Relaxed structures from a DFT study of these cases:
- the reaction O-H* + SiMe3(OMe) → O-SiMe3* + MeOH (SiMe3(OMe) = methoxytrimethylsilane) on amorphous Al2O3 with 7.2 OH per nm²
- the reaction SiMe3(OMe) → SiMe3* + OMe* (SiMe3(OMe) = methoxytrimethylsilane) on amorphous Al2O3 with 7.2 OH per nm²
- methoxytrimethylsilane adsorbed on amorphous Al2O3 with 7.2 OH per nm²

They can include metastable forms and reference structures, such as a clean host or a free molecule. Learned potentials proposed many of the starting structures, and made any amorphous part.

A slab (Al36C4H26O62Si), relaxed in r2SCAN+rVV10 with the first 52 atoms held:
129
Lattice="10.3634 0 0 -0.0736 10.699 0 0 0 32.5" pbc="T T F"
H 0.559 4.656 6
H 9.607 0.713 6.198
H 5.632 10.403 6.731
O 0.467 5.129 6.828
O 9.748 10.666 6.761
H 9.216 6.821 7.071
O 5.081 10.394 7.52
H 5.85 3.325 7.611
H 1.074 0.032 7.696
O 8.667 6.339 7.703
O 9.895 2.857 7.856
O 7.309 9.059 7.923
O 7.394 1.112 8.008
O 5.21 2.731 8.013
O 2.407 3.369 8.13
Al 9.449 4.684 8.081
Al 1.776 5.05 8.104
O 2.843 6.349 8.106
Al 8.641 10.293 8.097
O 1.708 0.529 8.281
Al 1.059 2.227 8.485
Al 5.694 1.061 8.626
O 7.882 4.029 8.639
O 9.609 8.793 8.656
Al 8.473 2.212 8.85
Al 5.698 9.097 8.78
Al 8.071 7.672 8.858
O 3.776 9.044 9.201
Al 3.864 3.176 9.336
O 0.419 4.942 9.326
O 9.387 0.712 9.424
Al 3.141 7.388 9.432
O 4.031 1.361 9.509
O 6.329 7.542 9.528
Al 2.936 10.63 9.5
O 5.972 10.427 9.972
Al 6.879 4.149 10.114
O 0.801 2.328 10.245
O 5.134 4.168 10.174
Al 10.305 8.272 10.16
O 1.593 7.613 10.329
O 9.011 7.104 10.36
O 7.605 2.534 10.503
O 2.728 4.054 10.619
Al 0.226 0.58 10.739
O 4.096 6.629 10.674
Al 0.954 4.024 10.782
O 1.936 10.629 10.955
O 7.274 5.504 11.122
Al 5.875 6.843 11.183
O 9.971 9.604 11.252
Al 4.009 4.947 11.604
Al 5.897 10.124 11.645
Al 8.887 5.939 11.718
O 10.041 4.538 11.95
Al 8.033 1.822 12.086
Al 1.992 7.263 12.077
O 9.754 1.327 12.211
O 6.37 8.446 12.201
O 4.392 10.535 12.503
O 6.886 0.576 12.578
O 2.473 5.643 12.563
O 5.235 5.97 12.614
O 0.267 7.422 12.65
Al 2.557 10.393 12.684
O 4.533 3.557 12.761
Al 10.096 9.124 12.897
O 2.746 8.528 13.054
O 7.701 3.129 13.211
O 2.312 1.43 13.331
O 8.595 5.937 13.528
O 0.89 10.221 13.527
Al 0.407 1.199 13.707
Al 3.506 2.591 13.831
Al 6.043 3.337 13.768
Al 9.57 4.356 13.814
Al 7.06 8.464 13.885
Al 5.348 0.229 14.042
O 8.806 8.643 13.953
Al 2.25 5.341 14.302
Al 5.143 6.123 14.314
O 0.26 2.906 14.367
Al 9.946 7.008 14.413
O 5.09 1.911 14.502
O 0.529 5.48 14.524
H 1.195 3.257 14.656
O 2.621 3.729 14.803
O 6.612 9.972 14.781
O 9.413 0.888 14.916
O 6.035 4.692 14.903
O 3.493 6.544 14.867
O 6.464 7.145 14.867
Al 2.856 8.314 14.92
O 3.884 9.978 14.912
O 0.995 8.023 15.138
O 8.654 4.14 15.422
Al 7.588 5.629 15.406
Al 8.046 10.628 15.621
Al 9.183 2.487 15.846
O 8.921 6.826 15.916
H 3.892 10.066 15.88
H 0.8 8.376 16.013
O 7.619 1.544 16.335
H 8.657 7.678 16.321
O 3.037 8.57 16.687
O 8.487 9.439 16.819
H 6.867 1.82 16.858
H 5.068 4.962 17.059
H 5.284 6.731 17.24
O 10.089 2.389 17.314
O 7.028 5.601 17.305
H 2.858 7.832 17.269
H 0.56 2.847 17.409
H 10.084 5.046 17.405
H 9.041 9.752 17.537
C 5.61 5.747 17.582
C 9.823 5.547 18.335
H 10.152 6.585 18.27
Si 8.014 5.432 18.712
H 5.43 5.663 18.653
H 8.11 2.988 18.839
H -0.009 5.059 19.159
H 7.554 7.781 19.284
H 6.526 3.556 19.432
C 7.598 3.762 19.417
C 7.542 6.84 19.84
H 6.565 6.739 20.314
H 7.96 3.686 20.446
H 8.285 6.919 20.638

A slab (Al36C4H26O62Si), relaxed in r2SCAN+rVV10 with the first 52 atoms held:
129
Lattice="10.3634 0 0 -0.0736 10.699 0 0 0 32.5" pbc="T T F"
H 0.559 4.656 6
H 9.607 0.713 6.198
H 5.632 10.403 6.731
O 0.467 5.129 6.828
O 9.748 10.666 6.761
H 9.216 6.821 7.071
O 5.081 10.394 7.52
H 5.85 3.325 7.611
H 1.074 0.032 7.696
O 8.667 6.339 7.703
O 9.895 2.857 7.856
O 7.309 9.059 7.923
O 7.394 1.112 8.008
O 5.21 2.731 8.013
O 2.407 3.369 8.13
Al 9.449 4.684 8.081
Al 1.776 5.05 8.104
O 2.843 6.349 8.106
Al 8.641 10.293 8.097
O 1.708 0.529 8.281
Al 1.059 2.227 8.485
Al 5.694 1.061 8.626
O 7.882 4.029 8.639
O 9.609 8.793 8.656
Al 8.473 2.212 8.85
Al 5.698 9.097 8.78
Al 8.071 7.672 8.858
O 3.776 9.044 9.201
Al 3.864 3.176 9.336
O 0.419 4.942 9.326
O 9.387 0.712 9.424
Al 3.141 7.388 9.432
O 4.031 1.361 9.509
O 6.329 7.542 9.528
Al 2.936 10.63 9.5
O 5.972 10.427 9.972
Al 6.879 4.149 10.114
O 0.801 2.328 10.245
O 5.134 4.168 10.174
Al 10.305 8.272 10.16
O 1.593 7.613 10.329
O 9.011 7.104 10.36
O 7.605 2.534 10.503
O 2.728 4.054 10.619
Al 0.226 0.58 10.739
O 4.096 6.629 10.674
Al 0.954 4.024 10.782
O 1.936 10.629 10.955
O 7.274 5.504 11.122
Al 5.875 6.843 11.183
O 9.971 9.604 11.252
Al 4.009 4.947 11.604
Al 5.899 10.12 11.646
Al 8.885 5.942 11.717
O 10.037 4.538 11.945
Al 8.027 1.823 12.087
Al 1.987 7.265 12.074
O 9.749 1.326 12.211
O 6.368 8.443 12.213
O 4.395 10.539 12.5
O 6.885 0.571 12.585
O 2.47 5.644 12.556
O 5.239 5.971 12.62
O 0.264 7.422 12.646
Al 2.56 10.397 12.68
O 4.532 3.563 12.768
Al 10.096 9.124 12.898
O 2.744 8.533 13.042
O 7.684 3.133 13.202
O 2.316 1.431 13.33
O 8.592 5.943 13.523
O 0.892 10.222 13.522
Al 0.41 1.2 13.703
Al 3.507 2.592 13.836
Al 6.039 3.349 13.779
Al 9.569 4.36 13.802
Al 7.061 8.459 13.9
Al 5.358 0.233 14.037
O 8.807 8.639 13.956
O 0.263 2.909 14.349
Al 2.243 5.345 14.292
Al 5.146 6.126 14.321
Al 9.936 7.006 14.411
O 5.094 1.914 14.508
O 0.524 5.479 14.517
H 1.196 3.262 14.639
O 2.618 3.735 14.798
O 3.488 6.558 14.849
O 6.618 9.975 14.794
O 9.43 0.889 14.923
O 6.022 4.695 14.936
O 6.465 7.141 14.898
Al 2.842 8.324 14.903
O 3.891 9.977 14.903
O 0.987 8.021 15.124
O 8.65 4.128 15.393
Al 7.583 5.605 15.441
Al 8.058 10.635 15.628
Al 9.208 2.492 15.844
O 8.925 6.811 15.93
H 3.897 10.048 15.872
H 0.829 8.317 16.028
H 8.669 7.665 16.336
O 7.651 1.549 16.361
O 2.99 8.584 16.675
H 6.851 1.861 16.781
H 3.92 5.558 16.816
O 8.511 9.44 16.812
H 2.997 7.813 17.241
O 10.154 2.465 17.289
H 0.661 2.861 17.297
H 5.642 8.126 17.251
O 7.194 5.406 17.405
H 4.498 4.044 17.492
H 9.217 4.964 17.489
H 9.079 9.748 17.522
C 4.325 5.099 17.715
C 8.423 5.216 18.178
C 5.819 7.775 18.269
Si 5.856 5.926 18.353
H 3.555 5.152 18.492
H 6.769 8.201 18.602
H 8.669 6.138 18.708
H 8.275 4.396 18.876
H 5.025 8.181 18.901
C 6.124 5.35 20.107
H 6.213 4.263 20.18
H 6.992 5.797 20.591
H 5.241 5.64 20.684

A slab (Al36C4H26O62Si), relaxed in r2SCAN+rVV10 with the first 52 atoms held:
129
Lattice="10.3634 0 0 -0.0736 10.699 0 0 0 32.5" pbc="T T F"
H 0.559 4.656 6
H 9.607 0.713 6.198
H 5.632 10.403 6.731
O 0.467 5.129 6.828
O 9.748 10.666 6.761
H 9.216 6.821 7.071
O 5.081 10.394 7.52
H 5.85 3.325 7.611
H 1.074 0.032 7.696
O 8.667 6.339 7.703
O 9.895 2.857 7.856
O 7.309 9.059 7.923
O 7.394 1.112 8.008
O 5.21 2.731 8.013
O 2.407 3.369 8.13
Al 9.449 4.684 8.081
Al 1.776 5.05 8.104
O 2.843 6.349 8.106
Al 8.641 10.293 8.097
O 1.708 0.529 8.281
Al 1.059 2.227 8.485
Al 5.694 1.061 8.626
O 7.882 4.029 8.639
O 9.609 8.793 8.656
Al 8.473 2.212 8.85
Al 5.698 9.097 8.78
Al 8.071 7.672 8.858
O 3.776 9.044 9.201
Al 3.864 3.176 9.336
O 0.419 4.942 9.326
O 9.387 0.712 9.424
Al 3.141 7.388 9.432
O 4.031 1.361 9.509
O 6.329 7.542 9.528
Al 2.936 10.63 9.5
O 5.972 10.427 9.972
Al 6.879 4.149 10.114
O 0.801 2.328 10.245
O 5.134 4.168 10.174
Al 10.305 8.272 10.16
O 1.593 7.613 10.329
O 9.011 7.104 10.36
O 7.605 2.534 10.503
O 2.728 4.054 10.619
Al 0.226 0.58 10.739
O 4.096 6.629 10.674
Al 0.954 4.024 10.782
O 1.936 10.629 10.955
O 7.274 5.504 11.122
Al 5.875 6.843 11.183
O 9.971 9.604 11.252
Al 4.009 4.947 11.604
Al 5.888 10.121 11.643
Al 8.892 5.931 11.698
O 10.054 4.551 11.949
Al 8.019 1.814 12.085
Al 1.99 7.271 12.084
O 9.743 1.319 12.22
O 6.375 8.445 12.187
O 4.391 10.527 12.507
O 6.895 0.55 12.576
O 2.477 5.652 12.568
O 5.233 5.973 12.62
O 4.525 3.562 12.75
O 0.271 7.427 12.668
Al 2.551 10.398 12.69
Al 10.097 9.128 12.898
O 2.731 8.538 13.069
O 7.638 3.121 13.175
O 2.322 1.421 13.327
O 8.616 5.929 13.509
O 0.873 10.233 13.543
Al 0.398 1.216 13.728
Al 3.502 2.591 13.817
Al 6.016 3.33 13.767
Al 9.679 4.353 13.811
Al 7.065 8.498 13.864
Al 5.348 0.23 14.049
O 8.815 8.623 13.963
O 0.334 2.932 14.289
Al 2.27 5.354 14.31
Al 5.126 6.139 14.322
O 5.075 1.911 14.487
O 0.55 5.512 14.541
Al 9.962 7.038 14.457
H 1.252 3.255 14.631
O 2.666 3.752 14.795
O 6.489 7.141 14.804
O 6.621 9.977 14.779
O 6.047 4.712 14.902
O 3.493 6.57 14.877
Al 2.851 8.332 14.941
O 3.9 9.962 14.922
O 9.416 0.957 14.976
Al 7.639 5.63 15.083
O 0.983 8.047 15.178
O 8.64 4.133 15.334
Al 8.046 10.648 15.638
Al 9.032 2.508 15.93
O 8.856 6.734 15.94
H 3.916 10.086 15.885
H 0.83 8.358 16.079
H 2.737 1.313 16.164
H 8.575 7.582 16.342
O 7.535 1.507 16.361
O 3.011 8.549 16.716
H 4.708 3.774 16.77
O 8.513 9.407 16.771
H 6.766 1.582 16.967
C 2.575 1.185 17.237
H 3.039 7.75 17.243
H 2.475 0.113 17.436
O 9.986 2.618 17.359
H 1.618 1.661 17.473
H 10.301 3.492 17.591
H 9.003 9.672 17.552
C 4.328 3.691 17.789
H 3.42 4.297 17.846
O 5.387 1.1 17.901
H 6.363 10.029 17.936
Si 3.958 1.928 18.227
H 4.614 9.842 18.154
C 5.478 10.467 18.4
H 5.069 4.117 18.471
H 5.621 10.481 19.484
C 3.579 1.754 20.046
H 3.347 0.723 20.32
H 2.705 2.359 20.303
H 4.412 2.092 20.667

A slab (Al36C4H26O62Si), relaxed in r2SCAN+rVV10 with the first 52 atoms held:
129
Lattice="10.3634 0 0 -0.0736 10.699 0 0 0 32.5" pbc="T T F"
H 0.559 4.656 6
H 9.607 0.713 6.198
H 5.632 10.403 6.731
O 0.467 5.129 6.828
O 9.748 10.666 6.761
H 9.216 6.821 7.071
O 5.081 10.394 7.52
H 5.85 3.325 7.611
H 1.074 0.032 7.696
O 8.667 6.339 7.703
O 9.895 2.857 7.856
O 7.309 9.059 7.923
O 7.394 1.112 8.008
O 5.21 2.731 8.013
O 2.407 3.369 8.13
Al 9.449 4.684 8.081
Al 1.776 5.05 8.104
O 2.843 6.349 8.106
Al 8.641 10.293 8.097
O 1.708 0.529 8.281
Al 1.059 2.227 8.485
Al 5.694 1.061 8.626
O 7.882 4.029 8.639
O 9.609 8.793 8.656
Al 8.473 2.212 8.85
Al 5.698 9.097 8.78
Al 8.071 7.672 8.858
O 3.776 9.044 9.201
Al 3.864 3.176 9.336
O 0.419 4.942 9.326
O 9.387 0.712 9.424
Al 3.141 7.388 9.432
O 4.031 1.361 9.509
O 6.329 7.542 9.528
Al 2.936 10.63 9.5
O 5.972 10.427 9.972
Al 6.879 4.149 10.114
O 0.801 2.328 10.245
O 5.134 4.168 10.174
Al 10.305 8.272 10.16
O 1.593 7.613 10.329
O 9.011 7.104 10.36
O 7.605 2.534 10.503
O 2.728 4.054 10.619
Al 0.226 0.58 10.739
O 4.096 6.629 10.674
Al 0.954 4.024 10.782
O 1.936 10.629 10.955
O 7.274 5.504 11.122
Al 5.875 6.843 11.183
O 9.971 9.604 11.252
Al 4.009 4.947 11.604
Al 5.888 10.121 11.643
Al 8.892 5.931 11.698
O 10.054 4.551 11.948
Al 8.019 1.814 12.085
Al 1.991 7.271 12.085
O 9.743 1.319 12.219
O 6.375 8.445 12.187
O 4.392 10.527 12.509
O 6.896 0.549 12.576
O 2.478 5.652 12.568
O 5.234 5.973 12.619
O 0.272 7.428 12.669
Al 2.551 10.398 12.689
O 4.526 3.561 12.751
Al 10.097 9.129 12.898
O 2.732 8.538 13.07
O 7.64 3.12 13.177
O 2.324 1.419 13.331
O 8.618 5.928 13.509
O 0.873 10.233 13.543
Al 0.398 1.217 13.728
Al 3.503 2.591 13.819
Al 6.017 3.329 13.768
Al 9.68 4.352 13.811
Al 7.066 8.498 13.864
O 8.816 8.623 13.962
Al 5.349 0.228 14.051
O 0.337 2.933 14.284
Al 2.271 5.354 14.311
Al 5.128 6.137 14.322
O 5.076 1.91 14.488
O 0.551 5.512 14.541
Al 9.965 7.038 14.457
H 1.254 3.255 14.629
O 2.667 3.752 14.796
O 6.491 7.141 14.805
O 6.623 9.976 14.78
O 6.048 4.711 14.903
O 3.496 6.568 14.878
Al 2.853 8.331 14.941
O 3.904 9.958 14.927
O 9.418 0.96 14.977
Al 7.641 5.63 15.083
O 0.987 8.047 15.179
O 8.642 4.133 15.335
Al 8.048 10.648 15.638
Al 9.032 2.508 15.933
O 8.858 6.735 15.94
H 3.927 10.073 15.891
H 0.848 8.33 16.092
H 2.745 1.294 16.174
H 8.578 7.583 16.341
O 7.535 1.508 16.359
O 3.01 8.54 16.72
H 4.73 3.759 16.781
O 8.512 9.408 16.773
H 6.769 1.578 16.97
C 2.581 1.175 17.247
H 3.073 7.736 17.236
O 9.988 2.616 17.359
H 2.475 0.105 17.452
H 1.627 1.658 17.479
H 9.029 9.671 17.536
H 10.295 3.49 17.6
C 4.339 3.678 17.796
H 3.428 4.28 17.841
O 5.395 1.084 17.905
H 6.371 10.013 17.932
Si 3.968 1.913 18.235
H 4.623 9.826 18.168
C 5.49 10.451 18.404
H 5.069 4.108 18.486
H 5.644 10.466 19.487
C 3.595 1.74 20.056
H 3.364 0.709 20.331
H 2.722 2.345 20.315
H 4.43 2.079 20.674

A slab (Al36C4H26O62Si), relaxed in r2SCAN+rVV10 with the first 52 atoms held:
129
Lattice="10.3634 0 0 -0.0736 10.699 0 0 0 32.5" pbc="T T F"
H 0.559 4.656 6
H 9.607 0.713 6.198
H 5.632 10.403 6.731
O 0.467 5.129 6.828
O 9.748 10.666 6.761
H 9.216 6.821 7.071
O 5.081 10.394 7.52
H 5.85 3.325 7.611
H 1.074 0.032 7.696
O 8.667 6.339 7.703
O 9.895 2.857 7.856
O 7.309 9.059 7.923
O 7.394 1.112 8.008
O 5.21 2.731 8.013
O 2.407 3.369 8.13
Al 9.449 4.684 8.081
Al 1.776 5.05 8.104
O 2.843 6.349 8.106
Al 8.641 10.293 8.097
O 1.708 0.529 8.281
Al 1.059 2.227 8.485
Al 5.694 1.061 8.626
O 7.882 4.029 8.639
O 9.609 8.793 8.656
Al 8.473 2.212 8.85
Al 5.698 9.097 8.78
Al 8.071 7.672 8.858
O 3.776 9.044 9.201
Al 3.864 3.176 9.336
O 0.419 4.942 9.326
O 9.387 0.712 9.424
Al 3.141 7.388 9.432
O 4.031 1.361 9.509
O 6.329 7.542 9.528
Al 2.936 10.63 9.5
O 5.972 10.427 9.972
Al 6.879 4.149 10.114
O 0.801 2.328 10.245
O 5.134 4.168 10.174
Al 10.305 8.272 10.16
O 1.593 7.613 10.329
O 9.011 7.104 10.36
O 7.605 2.534 10.503
O 2.728 4.054 10.619
Al 0.226 0.58 10.739
O 4.096 6.629 10.674
Al 0.954 4.024 10.782
O 1.936 10.629 10.955
O 7.274 5.504 11.122
Al 5.875 6.843 11.183
O 9.971 9.604 11.252
Al 4.009 4.947 11.604
Al 5.911 10.131 11.645
Al 8.889 5.941 11.715
O 10.033 4.539 11.948
Al 8.045 1.83 12.085
Al 1.983 7.263 12.078
O 9.764 1.335 12.204
O 6.382 8.442 12.179
O 4.408 10.531 12.505
O 6.906 0.577 12.583
O 2.466 5.642 12.56
O 5.231 5.97 12.62
O 0.253 7.42 12.652
Al 2.57 10.394 12.682
O 4.542 3.554 12.757
Al 10.109 9.125 12.902
O 2.741 8.527 13.053
O 7.71 3.144 13.21
O 2.323 1.442 13.322
O 8.589 5.957 13.525
O 0.906 10.227 13.518
Al 0.438 1.218 13.69
Al 3.513 2.6 13.836
Al 6.046 3.342 13.77
Al 9.531 4.358 13.819
Al 7.058 8.438 13.853
O 8.804 8.688 13.985
Al 5.358 0.221 14.051
O 0.245 2.927 14.348
Al 2.236 5.34 14.297
Al 5.116 6.119 14.322
Al 9.931 6.99 14.432
O 5.099 1.909 14.502
O 0.517 5.475 14.526
H 1.155 3.277 14.665
O 2.643 3.744 14.808
O 6.459 7.131 14.839
O 6.613 9.929 14.766
O 9.476 0.887 14.89
O 5.995 4.682 14.933
O 3.467 6.561 14.864
Al 2.829 8.328 14.923
O 3.873 9.994 14.903
O 0.953 8.036 15.141
O 8.597 4.13 15.437
Al 7.532 5.623 15.462
Al 8.136 10.541 15.506
Al 9.147 2.462 15.842
H 0.679 8.569 15.898
H 3.822 10.124 15.864
O 8.907 6.775 15.955
O 7.636 1.417 16.241
H 8.736 7.644 16.373
O 2.999 8.623 16.68
O 8.687 9.421 16.735
H 6.872 1.632 16.774
H 5.576 2.98 16.88
H 6.696 7.914 16.971
H 3.552 5.273 17.153
O 10.051 2.42 17.312
O 6.682 5.866 17.313
H 2.593 7.982 17.262
H 0.248 3.166 17.522
H 9.084 9.826 17.509
C 6.766 7.235 17.813
C 5.847 3.154 17.923
H 6.871 2.836 18.136
C 3.922 5.503 18.155
Si 5.677 4.939 18.348
H 3.808 6.575 18.321
H 7.707 7.365 18.343
H 5.93 7.437 18.482
H 5.171 2.577 18.559
H 3.292 4.977 18.877
H 7.381 4.99 20.138
C 6.307 5.187 20.085
H 6.123 6.183 20.489
H 5.812 4.47 20.746

A slab (Al36C4H26O62Si), relaxed in r2SCAN+rVV10 with the first 52 atoms held:
129
Lattice="10.3634 0 0 -0.0736 10.699 0 0 0 32.5" pbc="T T F"
H 0.559 4.656 6
H 9.607 0.713 6.198
H 5.632 10.403 6.731
O 0.467 5.129 6.828
O 9.748 10.666 6.761
H 9.216 6.821 7.071
O 5.081 10.394 7.52
H 5.85 3.325 7.611
H 1.074 0.032 7.696
O 8.667 6.339 7.703
O 9.895 2.857 7.856
O 7.309 9.059 7.923
O 7.394 1.112 8.008
O 5.21 2.731 8.013
O 2.407 3.369 8.13
Al 9.449 4.684 8.081
Al 1.776 5.05 8.104
O 2.843 6.349 8.106
Al 8.641 10.293 8.097
O 1.708 0.529 8.281
Al 1.059 2.227 8.485
Al 5.694 1.061 8.626
O 7.882 4.029 8.639
O 9.609 8.793 8.656
Al 8.473 2.212 8.85
Al 5.698 9.097 8.78
Al 8.071 7.672 8.858
O 3.776 9.044 9.201
Al 3.864 3.176 9.336
O 0.419 4.942 9.326
O 9.387 0.712 9.424
Al 3.141 7.388 9.432
O 4.031 1.361 9.509
O 6.329 7.542 9.528
Al 2.936 10.63 9.5
O 5.972 10.427 9.972
Al 6.879 4.149 10.114
O 0.801 2.328 10.245
O 5.134 4.168 10.174
Al 10.305 8.272 10.16
O 1.593 7.613 10.329
O 9.011 7.104 10.36
O 7.605 2.534 10.503
O 2.728 4.054 10.619
Al 0.226 0.58 10.739
O 4.096 6.629 10.674
Al 0.954 4.024 10.782
O 1.936 10.629 10.955
O 7.274 5.504 11.122
Al 5.875 6.843 11.183
O 9.971 9.604 11.252
Al 4.009 4.947 11.604
Al 5.899 10.119 11.646
Al 8.886 5.943 11.717
O 10.037 4.538 11.945
Al 8.026 1.823 12.087
Al 1.986 7.264 12.074
O 9.749 1.327 12.209
O 6.369 8.443 12.213
O 4.396 10.538 12.499
O 6.885 0.57 12.586
O 2.47 5.644 12.555
O 5.238 5.971 12.621
O 0.261 7.418 12.641
Al 2.56 10.396 12.68
O 4.531 3.562 12.766
Al 10.099 9.121 12.898
O 2.74 8.534 13.043
O 7.682 3.133 13.201
O 2.316 1.432 13.329
O 8.591 5.943 13.522
O 0.892 10.224 13.522
Al 0.412 1.203 13.7
Al 3.507 2.592 13.835
Al 6.037 3.35 13.778
Al 9.568 4.362 13.802
Al 7.061 8.458 13.9
Al 5.363 0.232 14.035
O 8.808 8.638 13.957
O 0.263 2.912 14.346
Al 2.242 5.344 14.291
Al 5.141 6.129 14.322
Al 9.931 7.005 14.412
O 5.094 1.913 14.507
O 0.525 5.482 14.517
H 1.196 3.264 14.638
O 2.621 3.736 14.798
O 3.482 6.564 14.846
O 6.623 9.974 14.795
O 9.432 0.892 14.919
O 6.017 4.696 14.936
O 6.463 7.141 14.898
Al 2.836 8.328 14.906
O 3.896 9.976 14.901
O 0.975 8.028 15.12
O 8.647 4.126 15.393
Al 7.577 5.603 15.445
Al 8.067 10.632 15.625
Al 9.209 2.492 15.844
O 8.921 6.805 15.93
H 3.893 10.062 15.869
H 0.772 8.417 15.979
H 8.672 7.657 16.344
O 7.658 1.542 16.367
O 2.987 8.604 16.671
H 6.859 1.85 16.791
H 3.888 5.651 16.839
O 8.547 9.438 16.803
H 5.677 8.149 17.245
O 10.158 2.468 17.287
H 0.665 2.863 17.294
H 2.845 7.862 17.259
H 4.476 4.106 17.43
O 7.183 5.411 17.406
H 9.202 4.948 17.492
H 9.081 9.757 17.533
C 4.308 5.148 17.708
C 8.409 5.211 18.18
C 5.84 7.801 18.266
Si 5.849 5.952 18.351
H 3.553 5.164 18.5
H 6.79 8.216 18.611
H 8.665 6.131 18.708
H 8.252 4.394 18.881
H 5.041 8.215 18.887
C 6.105 5.368 20.103
H 6.162 4.279 20.174
H 6.985 5.789 20.589
H 5.231 5.683 20.68

A slab (Al36C4H26O62Si), relaxed in r2SCAN+rVV10 with the first 52 atoms held:
129
Lattice="10.3634 0 0 -0.0736 10.699 0 0 0 32.5" pbc="T T F"
H 0.559 4.656 6
H 9.607 0.713 6.198
H 5.632 10.403 6.731
O 0.467 5.129 6.828
O 9.748 10.666 6.761
H 9.216 6.821 7.071
O 5.081 10.394 7.52
H 5.85 3.325 7.611
H 1.074 0.032 7.696
O 8.667 6.339 7.703
O 9.895 2.857 7.856
O 7.309 9.059 7.923
O 7.394 1.112 8.008
O 5.21 2.731 8.013
O 2.407 3.369 8.13
Al 9.449 4.684 8.081
Al 1.776 5.05 8.104
O 2.843 6.349 8.106
Al 8.641 10.293 8.097
O 1.708 0.529 8.281
Al 1.059 2.227 8.485
Al 5.694 1.061 8.626
O 7.882 4.029 8.639
O 9.609 8.793 8.656
Al 8.473 2.212 8.85
Al 5.698 9.097 8.78
Al 8.071 7.672 8.858
O 3.776 9.044 9.201
Al 3.864 3.176 9.336
O 0.419 4.942 9.326
O 9.387 0.712 9.424
Al 3.141 7.388 9.432
O 4.031 1.361 9.509
O 6.329 7.542 9.528
Al 2.936 10.63 9.5
O 5.972 10.427 9.972
Al 6.879 4.149 10.114
O 0.801 2.328 10.245
O 5.134 4.168 10.174
Al 10.305 8.272 10.16
O 1.593 7.613 10.329
O 9.011 7.104 10.36
O 7.605 2.534 10.503
O 2.728 4.054 10.619
Al 0.226 0.58 10.739
O 4.096 6.629 10.674
Al 0.954 4.024 10.782
O 1.936 10.629 10.955
O 7.274 5.504 11.122
Al 5.875 6.843 11.183
O 9.971 9.604 11.252
Al 4.009 4.947 11.604
Al 5.919 10.116 11.642
Al 8.882 5.945 11.731
O 10.051 4.559 11.968
Al 8.038 1.828 12.084
Al 2.003 7.266 12.073
O 9.758 1.336 12.192
O 6.394 8.427 12.193
O 4.397 10.523 12.466
O 6.909 0.568 12.568
O 2.463 5.643 12.568
O 5.237 5.97 12.616
O 4.514 3.55 12.738
O 0.292 7.449 12.677
Al 2.558 10.393 12.685
Al 10.088 9.14 12.902
O 2.765 8.526 13.039
O 7.679 3.133 13.2
O 2.295 1.441 13.293
O 0.887 10.227 13.528
O 8.649 5.988 13.568
Al 0.407 1.213 13.685
Al 6.017 3.3 13.739
Al 3.485 2.591 13.813
Al 9.6 4.397 13.841
Al 7.065 8.411 13.876
Al 5.3 0.214 14.019
O 8.822 8.617 14
Al 2.264 5.347 14.312
Al 5.159 6.093 14.322
O 0.256 2.916 14.359
Al 9.991 7.042 14.424
O 5.06 1.893 14.467
O 0.545 5.513 14.597
H 1.202 3.254 14.665
O 6.553 9.922 14.724
O 9.359 0.892 14.829
O 2.602 3.724 14.787
O 5.973 4.625 14.894
O 3.518 6.539 14.853
O 6.524 7.078 14.873
Al 2.895 8.31 14.891
O 3.796 10.05 14.857
O 1.049 8.049 15.163
O 8.676 4.151 15.419
Al 7.459 5.497 15.538
Al 7.965 10.673 15.515
Al 9.161 2.464 15.797
H 3.792 10.1 15.831
H 0.947 8.226 16.106
O 7.521 1.581 16.185
O 9.008 7.026 16.203
H 8.651 7.993 16.269
O 3.171 8.532 16.648
O 8.385 9.477 16.714
H 6.82 1.858 16.775
H 3.677 7.862 17.107
O 10.086 2.12 17.207
O 7.085 5.542 17.245
H 5.669 4.03 17.39
H 0.365 4.851 17.398
H 8.932 9.771 17.446
H 0.215 2.773 17.698
C 6.498 4.491 17.948
Si 9.4 6.809 17.925
H 1.452 7.572 17.855
H 0.412 8.976 18.013
H 7.225 3.696 18.192
C 10.036 5.103 18.207
H 9.257 4.349 18.254
C 0.505 7.917 18.273
H 7.18 7.778 18.439
H 6.093 4.852 18.901
C 8.03 7.429 19.023
H 0.233 5.097 19.147
H 0.628 7.892 19.361
H 7.672 6.62 19.661
H 8.382 8.244 19.66
